Relaxed structures from a DFT study of an adlayer of EtCp on Mo(110)

They can include metastable forms and reference structures, such as a clean host or a free molecule. Learned potentials proposed many of the starting structures, and made any amorphous part.

A slab (C7H9Mo100), relaxed in rev-vdW-DF2 with the first 50 atoms held:
116
Lattice="13.6343 0 0 -4.5448 12.8545 0 0 0 27.5" pbc="T T F"
Mo 0 0 6
Mo 2.727 0 6
Mo 5.454 0 6
Mo 8.181 0 6
Mo 10.907 0 6
Mo -0.909 2.571 6
Mo 1.818 2.571 6
Mo 4.545 2.571 6
Mo 7.272 2.571 6
Mo 9.998 2.571 6
Mo -1.818 5.142 6
Mo 0.909 5.142 6
Mo 3.636 5.142 6
Mo 6.363 5.142 6
Mo 9.089 5.142 6
Mo -2.727 7.713 6
Mo 0 7.713 6
Mo 2.727 7.713 6
Mo 5.454 7.713 6
Mo 8.181 7.713 6
Mo -3.636 10.284 6
Mo -0.909 10.284 6
Mo 1.818 10.284 6
Mo 4.545 10.284 6
Mo 7.272 10.284 6
Mo 0.909 1.286 8.226
Mo 3.636 1.286 8.226
Mo 6.363 1.286 8.226
Mo 9.089 1.286 8.226
Mo 11.816 1.286 8.226
Mo 0 3.856 8.226
Mo 2.727 3.856 8.226
Mo 5.454 3.856 8.226
Mo 8.181 3.856 8.226
Mo 10.907 3.856 8.226
Mo -0.909 6.427 8.226
Mo 1.818 6.427 8.226
Mo 4.545 6.427 8.226
Mo 7.272 6.427 8.226
Mo 9.999 6.427 8.226
Mo -1.818 8.998 8.226
Mo 0.909 8.998 8.226
Mo 3.636 8.998 8.226
Mo 6.363 8.998 8.226
Mo 9.089 8.998 8.226
Mo -2.727 11.569 8.226
Mo 0 11.569 8.226
Mo 2.727 11.569 8.226
Mo 5.454 11.569 8.226
Mo 8.181 11.569 8.226
Mo 1.806 2.553 10.42
Mo 4.543 2.564 10.45
Mo 3.627 5.129 10.441
Mo 9.094 5.138 10.448
Mo 11.812 5.147 10.45
Mo 5.457 7.718 10.446
Mo 1.814 10.285 10.449
Mo 0.914 12.853 10.449
Mo 0 0 10.458
Mo 8.178 0.008 10.456
Mo 10.905 -0.001 10.46
Mo 7.256 2.584 10.465
Mo 9.994 2.573 10.456
Mo 12.721 2.576 10.463
Mo 0.904 5.138 10.45
Mo 6.348 5.152 10.474
Mo -2.72 7.713 10.457
Mo 0.016 7.703 10.464
Mo 2.743 7.706 10.479
Mo 8.187 7.706 10.461
Mo -3.633 10.283 10.46
Mo -0.905 10.28 10.456
Mo 4.537 10.287 10.462
Mo 7.272 10.281 10.46
Mo -1.811 12.853 10.463
Mo 0.909 1.285 12.57
Mo 3.654 1.26 12.571
Mo 6.352 1.297 12.597
Mo 9.093 1.289 12.597
Mo 11.81 1.279 12.597
Mo -0.032 3.862 12.57
Mo 2.735 3.859 12.585
Mo 8.194 3.863 12.587
Mo 10.9 3.861 12.6
Mo -0.899 6.42 12.595
Mo 7.326 6.437 12.566
Mo 10.017 6.43 12.599
Mo -1.817 9.002 12.598
Mo 0.909 9.011 12.583
Mo 6.388 9.016 12.561
Mo 9.108 9.009 12.598
Mo 3.63 9.053 12.588
Mo -2.73 11.561 12.596
Mo 0.007 11.565 12.6
Mo 2.723 11.592 12.591
Mo 5.46 11.593 12.589
Mo 8.189 11.578 12.604
Mo 5.414 3.865 12.709
Mo 1.826 6.389 12.699
Mo 4.563 6.462 12.714
C 3.848 4.107 14.631
C 2.6 4.943 14.634
C 4.986 5.06 14.724
C 3.048 6.352 14.733
C 4.486 6.414 14.945
H 4.481 9.265 14.967
H 2.402 7.135 15.146
H 3.859 3.193 15.231
H 1.746 4.606 15.227
H 5.944 4.772 15.171
H 6.228 7.505 15.564
C 5.172 7.395 15.868
C 4.508 8.762 15.96
H 3.476 8.702 16.337
H 5.073 9.433 16.622
H 5.189 6.943 16.88

A slab (C7H9Mo100), relaxed in rev-vdW-DF2 with the first 50 atoms held:
116
Lattice="13.6343 0 0 -4.5448 12.8545 0 0 0 27.5" pbc="T T F"
Mo 0 0 6
Mo 2.727 0 6
Mo 5.454 0 6
Mo 8.181 0 6
Mo 10.907 0 6
Mo -0.909 2.571 6
Mo 1.818 2.571 6
Mo 4.545 2.571 6
Mo 7.272 2.571 6
Mo 9.998 2.571 6
Mo -1.818 5.142 6
Mo 0.909 5.142 6
Mo 3.636 5.142 6
Mo 6.363 5.142 6
Mo 9.089 5.142 6
Mo -2.727 7.713 6
Mo 0 7.713 6
Mo 2.727 7.713 6
Mo 5.454 7.713 6
Mo 8.181 7.713 6
Mo -3.636 10.284 6
Mo -0.909 10.284 6
Mo 1.818 10.284 6
Mo 4.545 10.284 6
Mo 7.272 10.284 6
Mo 0.909 1.286 8.226
Mo 3.636 1.286 8.226
Mo 6.363 1.286 8.226
Mo 9.089 1.286 8.226
Mo 11.816 1.286 8.226
Mo 0 3.856 8.226
Mo 2.727 3.856 8.226
Mo 5.454 3.856 8.226
Mo 8.181 3.856 8.226
Mo 10.907 3.856 8.226
Mo -0.909 6.427 8.226
Mo 1.818 6.427 8.226
Mo 4.545 6.427 8.226
Mo 7.272 6.427 8.226
Mo 9.999 6.427 8.226
Mo -1.818 8.998 8.226
Mo 0.909 8.998 8.226
Mo 3.636 8.998 8.226
Mo 6.363 8.998 8.226
Mo 9.089 8.998 8.226
Mo -2.727 11.569 8.226
Mo 0 11.569 8.226
Mo 2.727 11.569 8.226
Mo 5.454 11.569 8.226
Mo 8.181 11.569 8.226
Mo 1.823 2.567 10.448
Mo 4.541 2.576 10.45
Mo 9.99 2.559 10.443
Mo -1.813 5.149 10.443
Mo 8.175 7.716 10.448
Mo 7.277 10.282 10.45
Mo 3.624 12.838 10.422
Mo 2.722 0.002 10.457
Mo 5.45 0.006 10.463
Mo 13.62 0.012 10.464
Mo 7.267 2.566 10.452
Mo 12.713 2.58 10.471
Mo 0.915 5.136 10.462
Mo 3.643 5.142 10.457
Mo 6.379 5.132 10.464
Mo 9.102 5.133 10.471
Mo -0.002 7.71 10.463
Mo 2.728 7.712 10.46
Mo 5.457 7.709 10.457
Mo 10.9 7.716 10.462
Mo -3.638 10.29 10.457
Mo -0.911 10.285 10.46
Mo 1.818 10.284 10.458
Mo 4.551 10.282 10.463
Mo 6.36 12.848 10.452
Mo 0.921 1.291 12.585
Mo 3.629 1.29 12.6
Mo 6.333 1.293 12.571
Mo 9.097 1.296 12.596
Mo 5.466 3.849 12.596
Mo 0.055 3.864 12.565
Mo 2.745 3.859 12.597
Mo -0.895 6.448 12.571
Mo 1.834 6.438 12.596
Mo 4.545 6.431 12.598
Mo 7.272 6.441 12.585
Mo 9.988 6.481 12.564
Mo -1.813 9.017 12.596
Mo 0.915 9.007 12.606
Mo 3.631 8.989 12.596
Mo 6.369 8.994 12.6
Mo 9.086 9.016 12.597
Mo 5.47 11.543 12.571
Mo -2.723 11.571 12.598
Mo -0.007 11.562 12.595
Mo 2.728 11.571 12.571
Mo 8.17 11.578 12.596
Mo 11.778 1.287 12.703
Mo 8.195 3.821 12.703
Mo 10.932 3.891 12.701
C 10.204 1.559 14.637
C 8.976 2.427 14.638
C 11.362 2.482 14.731
C 9.46 3.826 14.732
C 10.901 3.847 14.928
H 10.193 0.646 15.239
H 8.119 2.112 15.239
H 12.322 2.172 15.158
H 8.848 4.629 15.159
H -0.937 4.855 15.528
H 11.259 5.876 15.526
C 11.621 4.863 15.78
C 11.428 4.594 17.278
H 11.812 3.6 17.553
H 10.363 4.633 17.552
H -1.672 5.344 17.878

A slab (C7H9Mo100), relaxed in rev-vdW-DF2 with the first 50 atoms held:
116
Lattice="13.6343 0 0 -4.5448 12.8545 0 0 0 27.5" pbc="T T F"
Mo 0 0 6
Mo 2.727 0 6
Mo 5.454 0 6
Mo 8.181 0 6
Mo 10.907 0 6
Mo -0.909 2.571 6
Mo 1.818 2.571 6
Mo 4.545 2.571 6
Mo 7.272 2.571 6
Mo 9.998 2.571 6
Mo -1.818 5.142 6
Mo 0.909 5.142 6
Mo 3.636 5.142 6
Mo 6.363 5.142 6
Mo 9.089 5.142 6
Mo -2.727 7.713 6
Mo 0 7.713 6
Mo 2.727 7.713 6
Mo 5.454 7.713 6
Mo 8.181 7.713 6
Mo -3.636 10.284 6
Mo -0.909 10.284 6
Mo 1.818 10.284 6
Mo 4.545 10.284 6
Mo 7.272 10.284 6
Mo 0.909 1.286 8.226
Mo 3.636 1.286 8.226
Mo 6.363 1.286 8.226
Mo 9.089 1.286 8.226
Mo 11.816 1.286 8.226
Mo 0 3.856 8.226
Mo 2.727 3.856 8.226
Mo 5.454 3.856 8.226
Mo 8.181 3.856 8.226
Mo 10.907 3.856 8.226
Mo -0.909 6.427 8.226
Mo 1.818 6.427 8.226
Mo 4.545 6.427 8.226
Mo 7.272 6.427 8.226
Mo 9.999 6.427 8.226
Mo -1.818 8.998 8.226
Mo 0.909 8.998 8.226
Mo 3.636 8.998 8.226
Mo 6.363 8.998 8.226
Mo 9.089 8.998 8.226
Mo -2.727 11.569 8.226
Mo 0 11.569 8.226
Mo 2.727 11.569 8.226
Mo 5.454 11.569 8.226
Mo 8.181 11.569 8.226
Mo 2.722 0.003 10.448
Mo 1.824 2.568 10.45
Mo 11.803 5.125 10.42
Mo -0.009 7.7 10.441
Mo 5.456 7.71 10.449
Mo 8.177 7.717 10.449
Mo 10.901 7.709 10.45
Mo 1.822 10.289 10.446
Mo 5.445 0.004 10.461
Mo 8.178 0 10.46
Mo -0.903 2.569 10.463
Mo 4.543 2.577 10.457
Mo 7.269 2.574 10.46
Mo 9.998 2.571 10.458
Mo 0.907 5.136 10.45
Mo 6.358 5.144 10.456
Mo 9.085 5.148 10.463
Mo 3.621 5.154 10.464
Mo 2.715 7.726 10.479
Mo -3.618 10.274 10.465
Mo -0.895 10.273 10.473
Mo 4.551 10.278 10.462
Mo 7.28 10.284 10.456
Mo -4.541 12.851 10.456
Mo 6.363 12.852 10.46
Mo 0.916 1.28 12.6
Mo 3.632 1.304 12.599
Mo 6.366 1.307 12.598
Mo 9.095 1.297 12.603
Mo 11.812 1.278 12.597
Mo 0.016 3.828 12.57
Mo 2.717 3.863 12.595
Mo 5.457 3.858 12.598
Mo 8.174 3.85 12.596
Mo 10.907 3.857 12.57
Mo -0.91 6.436 12.585
Mo 4.557 6.432 12.583
Mo 7.266 6.433 12.6
Mo 9.968 6.436 12.571
Mo 3.69 9.011 12.588
Mo 6.386 9.002 12.591
Mo 9.104 8.992 12.597
Mo -2.725 11.584 12.587
Mo -0.009 11.623 12.566
Mo 2.735 11.599 12.561
Mo 5.474 11.584 12.589
Mo 8.183 11.574 12.597
Mo 1.778 6.422 12.699
Mo -1.797 8.963 12.709
Mo 0.936 9.027 12.713
C 0.158 6.671 14.634
C -1.047 7.568 14.631
C 1.336 7.563 14.734
C -0.529 8.959 14.723
C 0.914 8.94 14.944
H 3.598 9.905 14.954
H 2.289 7.216 15.149
H 0.125 5.753 15.227
H -1.913 7.273 15.23
H -1.12 9.766 15.17
H 1.352 10.945 15.57
C 3.121 9.753 15.949
C 1.61 9.913 15.867
H 3.419 8.761 16.318
H 3.564 10.509 16.613
H 1.185 9.77 16.881

A slab (C7H9Mo100), relaxed in rev-vdW-DF2 with the first 50 atoms held:
116
Lattice="13.6343 0 0 -4.5448 12.8545 0 0 0 27.5" pbc="T T F"
Mo 0 0 6
Mo 2.727 0 6
Mo 5.454 0 6
Mo 8.181 0 6
Mo 10.907 0 6
Mo -0.909 2.571 6
Mo 1.818 2.571 6
Mo 4.545 2.571 6
Mo 7.272 2.571 6
Mo 9.998 2.571 6
Mo -1.818 5.142 6
Mo 0.909 5.142 6
Mo 3.636 5.142 6
Mo 6.363 5.142 6
Mo 9.089 5.142 6
Mo -2.727 7.713 6
Mo 0 7.713 6
Mo 2.727 7.713 6
Mo 5.454 7.713 6
Mo 8.181 7.713 6
Mo -3.636 10.284 6
Mo -0.909 10.284 6
Mo 1.818 10.284 6
Mo 4.545 10.284 6
Mo 7.272 10.284 6
Mo 0.909 1.286 8.226
Mo 3.636 1.286 8.226
Mo 6.363 1.286 8.226
Mo 9.089 1.286 8.226
Mo 11.816 1.286 8.226
Mo 0 3.856 8.226
Mo 2.727 3.856 8.226
Mo 5.454 3.856 8.226
Mo 8.181 3.856 8.226
Mo 10.907 3.856 8.226
Mo -0.909 6.427 8.226
Mo 1.818 6.427 8.226
Mo 4.545 6.427 8.226
Mo 7.272 6.427 8.226
Mo 9.999 6.427 8.226
Mo -1.818 8.998 8.226
Mo 0.909 8.998 8.226
Mo 3.636 8.998 8.226
Mo 6.363 8.998 8.226
Mo 9.089 8.998 8.226
Mo -2.727 11.569 8.226
Mo 0 11.569 8.226
Mo 2.727 11.569 8.226
Mo 5.454 11.569 8.226
Mo 8.181 11.569 8.226
Mo 5.452 0.013 10.446
Mo 10.898 7.691 10.43
Mo 1.823 10.3 10.436
Mo 0.004 -0.001 10.455
Mo 8.185 0.001 10.461
Mo 10.909 -0.001 10.459
Mo -0.904 2.569 10.458
Mo 1.819 2.568 10.457
Mo 4.541 2.568 10.457
Mo 7.271 2.568 10.464
Mo 10.004 2.574 10.462
Mo -1.805 5.136 10.464
Mo 0.913 5.141 10.458
Mo 3.635 5.144 10.453
Mo 6.362 5.143 10.459
Mo 9.088 5.137 10.462
Mo -0.012 7.715 10.482
Mo 2.709 7.724 10.469
Mo 5.453 7.711 10.451
Mo 8.179 7.721 10.455
Mo -3.619 10.283 10.465
Mo -0.885 10.289 10.452
Mo 4.548 10.278 10.451
Mo 7.272 10.287 10.451
Mo -1.818 12.853 10.459
Mo 0.92 1.28 12.601
Mo 3.636 1.286 12.592
Mo 6.348 1.275 12.585
Mo 9.093 1.3 12.601
Mo 11.818 1.28 12.598
Mo 0.007 3.84 12.602
Mo 8.176 3.84 12.603
Mo 10.923 3.848 12.591
Mo 2.731 3.854 12.602
Mo 5.456 3.857 12.597
Mo -0.867 6.423 12.615
Mo 1.856 6.399 12.596
Mo 4.55 6.421 12.597
Mo 7.255 6.421 12.588
Mo 9.978 6.415 12.563
Mo 3.65 9.003 12.595
Mo 6.358 8.997 12.6
Mo 9.051 9.006 12.588
Mo -0.016 11.529 12.627
Mo -2.731 11.572 12.62
Mo 2.768 11.571 12.562
Mo 5.465 11.567 12.597
Mo 8.184 11.571 12.596
Mo -1.88 8.951 12.652
Mo 0.975 9.037 12.756
C -1.43 10.416 14.521
C 0.089 10.35 14.636
C -0.814 8.17 14.739
C -1.96 9.062 14.816
C 0.437 8.933 14.858
H 10.034 6.753 15.02
H -1.967 11.271 14.977
H -0.872 7.129 15.092
H 9.554 9.299 15.161
H 0.643 11.109 15.201
H 1.242 8.624 15.529
C 10.433 8.818 15.647
C 10.133 7.356 15.949
H 9.18 7.256 16.487
H 10.924 6.889 16.553
H -3.082 9.358 16.608

A slab (C7H9Mo100), relaxed in rev-vdW-DF2 with the first 50 atoms held:
116
Lattice="13.6343 0 0 -4.5448 12.8545 0 0 0 27.5" pbc="T T F"
Mo 0 0 6
Mo 2.727 0 6
Mo 5.454 0 6
Mo 8.181 0 6
Mo 10.907 0 6
Mo -0.909 2.571 6
Mo 1.818 2.571 6
Mo 4.545 2.571 6
Mo 7.272 2.571 6
Mo 9.998 2.571 6
Mo -1.818 5.142 6
Mo 0.909 5.142 6
Mo 3.636 5.142 6
Mo 6.363 5.142 6
Mo 9.089 5.142 6
Mo -2.727 7.713 6
Mo 0 7.713 6
Mo 2.727 7.713 6
Mo 5.454 7.713 6
Mo 8.181 7.713 6
Mo -3.636 10.284 6
Mo -0.909 10.284 6
Mo 1.818 10.284 6
Mo 4.545 10.284 6
Mo 7.272 10.284 6
Mo 0.909 1.286 8.226
Mo 3.636 1.286 8.226
Mo 6.363 1.286 8.226
Mo 9.089 1.286 8.226
Mo 11.816 1.286 8.226
Mo 0 3.856 8.226
Mo 2.727 3.856 8.226
Mo 5.454 3.856 8.226
Mo 8.181 3.856 8.226
Mo 10.907 3.856 8.226
Mo -0.909 6.427 8.226
Mo 1.818 6.427 8.226
Mo 4.545 6.427 8.226
Mo 7.272 6.427 8.226
Mo 9.999 6.427 8.226
Mo -1.818 8.998 8.226
Mo 0.909 8.998 8.226
Mo 3.636 8.998 8.226
Mo 6.363 8.998 8.226
Mo 9.089 8.998 8.226
Mo -2.727 11.569 8.226
Mo 0 11.569 8.226
Mo 2.727 11.569 8.226
Mo 5.454 11.569 8.226
Mo 8.181 11.569 8.226
Mo 9.986 2.569 10.446
Mo 12.71 2.562 10.437
Mo 11.82 5.119 10.449
Mo 0.014 7.726 10.439
Mo 2.729 0.001 10.452
Mo 8.184 0.002 10.463
Mo 1.8 2.583 10.471
Mo 4.544 2.57 10.452
Mo 7.274 2.575 10.456
Mo 3.638 5.138 10.46
Mo 6.366 5.142 10.457
Mo 9.093 5.145 10.461
Mo 0.902 5.154 10.474
Mo -2.72 7.699 10.467
Mo 2.738 7.702 10.46
Mo 5.456 7.709 10.46
Mo 8.182 7.71 10.455
Mo -0.916 10.283 10.454
Mo 1.823 10.284 10.461
Mo 4.544 10.279 10.462
Mo 7.272 10.284 10.458
Mo 9.998 10.28 10.45
Mo -4.54 12.853 10.45
Mo 0.908 12.852 10.459
Mo 6.364 12.851 10.462
Mo 11.832 1.25 12.563
Mo 0.913 1.268 12.595
Mo 3.65 1.276 12.597
Mo 6.364 1.281 12.599
Mo 9.096 1.303 12.583
Mo 2.775 3.819 12.591
Mo 5.461 3.851 12.603
Mo 8.18 3.853 12.593
Mo 10.939 3.886 12.631
Mo 1.832 6.389 12.621
Mo 4.561 6.423 12.601
Mo 7.28 6.418 12.6
Mo 9.992 6.422 12.62
Mo -1.83 9.033 12.609
Mo 0.924 9.021 12.555
Mo 3.644 8.985 12.596
Mo 6.36 8.998 12.599
Mo 9.079 8.993 12.581
Mo -2.729 11.582 12.588
Mo 0.006 11.583 12.593
Mo 2.74 11.576 12.603
Mo 5.441 11.562 12.603
Mo 8.184 11.558 12.596
Mo -0.896 6.494 12.666
Mo -0.012 3.788 12.764
C 11.532 5.521 14.533
C 12.08 4.101 14.647
C 0.245 5.622 14.608
C -0.966 6.454 14.789
C -0.095 4.204 14.857
H -1.853 9.285 14.864
H 10.573 5.763 15.027
H 1.213 6.014 14.979
H 11.538 3.33 15.207
H 0.448 3.588 15.575
H 10.572 8.172 15.596
C -2.055 8.593 15.721
C -0.972 7.533 15.845
H 0.019 8.022 15.832
H -2.068 9.258 16.599
H -1.063 7.042 16.836

A slab (C14H18Mo100), relaxed in rev-vdW-DF2 with the first 50 atoms held:
132
Lattice="13.6343 0 0 -4.5448 12.8545 0 0 0 27.5" pbc="T T F"
Mo 0 0 6
Mo 2.727 0 6
Mo 5.454 0 6
Mo 8.181 0 6
Mo 10.907 0 6
Mo -0.909 2.571 6
Mo 1.818 2.571 6
Mo 4.545 2.571 6
Mo 7.272 2.571 6
Mo 9.998 2.571 6
Mo -1.818 5.142 6
Mo 0.909 5.142 6
Mo 3.636 5.142 6
Mo 6.363 5.142 6
Mo 9.089 5.142 6
Mo -2.727 7.713 6
Mo 0 7.713 6
Mo 2.727 7.713 6
Mo 5.454 7.713 6
Mo 8.181 7.713 6
Mo -3.636 10.284 6
Mo -0.909 10.284 6
Mo 1.818 10.284 6
Mo 4.545 10.284 6
Mo 7.272 10.284 6
Mo 0.909 1.286 8.226
Mo 3.636 1.286 8.226
Mo 6.363 1.286 8.226
Mo 9.089 1.286 8.226
Mo 11.816 1.286 8.226
Mo 0 3.856 8.226
Mo 2.727 3.856 8.226
Mo 5.454 3.856 8.226
Mo 8.181 3.856 8.226
Mo 10.907 3.856 8.226
Mo -0.909 6.427 8.226
Mo 1.818 6.427 8.226
Mo 4.545 6.427 8.226
Mo 7.272 6.427 8.226
Mo 9.999 6.427 8.226
Mo -1.818 8.998 8.226
Mo 0.909 8.998 8.226
Mo 3.636 8.998 8.226
Mo 6.363 8.998 8.226
Mo 9.089 8.998 8.226
Mo -2.727 11.569 8.226
Mo 0 11.569 8.226
Mo 2.727 11.569 8.226
Mo 5.454 11.569 8.226
Mo 8.181 11.569 8.226
Mo 1.817 2.569 10.438
Mo 9.99 2.555 10.438
Mo 10.889 7.7 10.428
Mo -0.922 10.27 10.438
Mo 7.273 10.285 10.44
Mo 9.988 10.288 10.448
Mo 3.63 12.833 10.429
Mo 6.37 12.847 10.448
Mo 0.002 0.003 10.473
Mo 5.454 0.011 10.454
Mo 4.531 2.58 10.454
Mo 7.262 2.565 10.452
Mo 12.714 2.577 10.473
Mo -1.808 5.145 10.454
Mo 0.922 5.132 10.453
Mo 3.64 5.148 10.457
Mo 6.375 5.136 10.464
Mo 9.105 5.135 10.481
Mo -0.002 7.702 10.451
Mo 2.717 7.723 10.464
Mo 5.453 7.712 10.453
Mo 8.174 7.72 10.455
Mo 1.806 10.296 10.481
Mo 4.554 10.28 10.455
Mo -1.809 12.846 10.473
Mo 6.338 1.317 12.545
Mo -0.871 6.415 12.545
Mo 0.923 1.306 12.582
Mo 3.617 1.346 12.57
Mo 9.112 1.299 12.58
Mo 0.064 3.859 12.57
Mo 2.744 3.88 12.61
Mo 5.466 3.874 12.601
Mo 1.831 6.445 12.601
Mo 4.548 6.432 12.607
Mo 7.26 6.436 12.586
Mo 9.992 6.484 12.566
Mo -1.813 9.024 12.58
Mo 3.648 8.99 12.586
Mo 6.363 8.999 12.609
Mo 9.055 9.031 12.568
Mo 5.496 11.548 12.569
Mo 2.782 11.582 12.567
Mo 8.185 11.575 12.6
Mo 11.78 1.303 12.718
Mo 8.189 3.826 12.702
Mo 10.927 3.889 12.722
Mo 0.877 8.996 12.702
Mo -2.699 11.541 12.717
Mo 0.024 11.599 12.722
C 10.206 1.54 14.637
C 8.96 2.38 14.63
C -0.745 9.239 14.63
C -1.952 10.133 14.637
C 11.346 2.491 14.727
C 9.41 3.789 14.725
C 0.433 10.134 14.725
C -1.436 11.525 14.727
C 10.85 3.851 14.94
C 0.011 11.512 14.941
H 10.887 6.698 14.967
H 2.682 12.495 14.969
H 8.763 4.571 15.139
H 1.386 9.785 15.14
H 10.213 0.628 15.241
H 8.102 2.05 15.222
H 12.301 2.203 15.18
H -0.77 8.321 15.222
H -2.815 9.836 15.241
H -2.027 12.33 15.18
H 4.977 0.651 15.61
H -1.046 4.915 15.608
C 11.524 4.819 15.886
C 0.698 12.47 15.887
C 10.875 6.195 15.961
C 2.212 12.318 15.963
H 9.829 6.146 16.298
H 2.515 11.317 16.302
H 7.193 0.197 16.658
H -2.215 6.851 16.657
H 11.506 4.367 16.898
H 0.277 12.302 16.899

A slab (C14H18Mo100), relaxed in rev-vdW-DF2 with the first 50 atoms held:
132
Lattice="13.6343 0 0 -4.5448 12.8545 0 0 0 27.5" pbc="T T F"
Mo 0 0 6
Mo 2.727 0 6
Mo 5.454 0 6
Mo 8.181 0 6
Mo 10.907 0 6
Mo -0.909 2.571 6
Mo 1.818 2.571 6
Mo 4.545 2.571 6
Mo 7.272 2.571 6
Mo 9.998 2.571 6
Mo -1.818 5.142 6
Mo 0.909 5.142 6
Mo 3.636 5.142 6
Mo 6.363 5.142 6
Mo 9.089 5.142 6
Mo -2.727 7.713 6
Mo 0 7.713 6
Mo 2.727 7.713 6
Mo 5.454 7.713 6
Mo 8.181 7.713 6
Mo -3.636 10.284 6
Mo -0.909 10.284 6
Mo 1.818 10.284 6
Mo 4.545 10.284 6
Mo 7.272 10.284 6
Mo 0.909 1.286 8.226
Mo 3.636 1.286 8.226
Mo 6.363 1.286 8.226
Mo 9.089 1.286 8.226
Mo 11.816 1.286 8.226
Mo 0 3.856 8.226
Mo 2.727 3.856 8.226
Mo 5.454 3.856 8.226
Mo 8.181 3.856 8.226
Mo 10.907 3.856 8.226
Mo -0.909 6.427 8.226
Mo 1.818 6.427 8.226
Mo 4.545 6.427 8.226
Mo 7.272 6.427 8.226
Mo 9.999 6.427 8.226
Mo -1.818 8.998 8.226
Mo 0.909 8.998 8.226
Mo 3.636 8.998 8.226
Mo 6.363 8.998 8.226
Mo 9.089 8.998 8.226
Mo -2.727 11.569 8.226
Mo 0 11.569 8.226
Mo 2.727 11.569 8.226
Mo 5.454 11.569 8.226
Mo 8.181 11.569 8.226
Mo 8.186 0.021 10.429
Mo -0.898 2.583 10.442
Mo 4.543 2.569 10.442
Mo 0.927 5.154 10.429
Mo -3.635 10.285 10.437
Mo 1.826 10.298 10.442
Mo 5.449 0.006 10.452
Mo 13.627 0.008 10.471
Mo 1.825 2.568 10.452
Mo 7.26 2.576 10.454
Mo 10.01 2.561 10.474
Mo 3.645 5.132 10.454
Mo 6.364 5.144 10.454
Mo 9.101 5.132 10.464
Mo -1.813 5.153 10.456
Mo -0.01 7.708 10.452
Mo 2.714 7.721 10.474
Mo 5.441 7.72 10.464
Mo 8.176 7.706 10.458
Mo 10.895 7.722 10.454
Mo -0.899 10.279 10.471
Mo 4.554 10.293 10.456
Mo 7.284 10.275 10.454
Mo 6.362 12.843 10.452
Mo -1.819 12.853 10.472
Mo 9.033 1.276 12.549
Mo 1.828 6.371 12.549
Mo 3.634 1.283 12.6
Mo 6.327 1.308 12.573
Mo -0.009 3.833 12.6
Mo 2.76 3.83 12.572
Mo 5.454 3.857 12.608
Mo 8.169 3.863 12.587
Mo -0.938 6.434 12.553
Mo 4.555 6.419 12.587
Mo 7.268 6.422 12.606
Mo 9.989 6.409 12.6
Mo -1.881 8.996 12.566
Mo 6.349 8.983 12.6
Mo 9.073 8.975 12.608
Mo 5.47 11.544 12.553
Mo 8.2 11.508 12.566
Mo -2.74 11.551 12.58
Mo 2.708 11.553 12.6
Mo 0.887 1.315 12.712
Mo 11.795 1.252 12.707
Mo 10.938 3.851 12.707
Mo 0.885 8.966 12.707
Mo 3.622 9.026 12.707
Mo 0.036 11.558 12.712
C 0.112 2.703 14.647
C -1.11 3.58 14.641
C 2.835 10.432 14.641
C 1.598 11.289 14.646
C -0.383 1.306 14.736
C 11.358 2.665 14.727
C 2.365 9.027 14.727
C 0.449 10.353 14.736
C 11.806 1.294 14.924
C 0.923 8.988 14.924
H 0.222 0.5 15.167
H 10.398 2.983 15.152
H -1.098 4.493 15.243
H 2.987 8.23 15.151
H -0.513 10.652 15.167
H 3.691 10.751 15.244
H 0.97 3.011 15.251
H 1.6 12.2 15.251
H 10.004 0.314 15.54
H 0.616 6.962 15.544
H -0.848 7.949 15.542
H 6.888 12.131 15.548
C 11.081 0.295 15.791
C 0.228 7.968 15.791
C 11.278 0.58 17.287
C 0.419 8.255 17.287
H 12.343 0.539 17.558
H 10.9 1.58 17.55
H 1.486 8.25 17.556
H 0.008 9.24 17.553
H -0.091 7.496 17.898
H 6.197 12.695 17.9
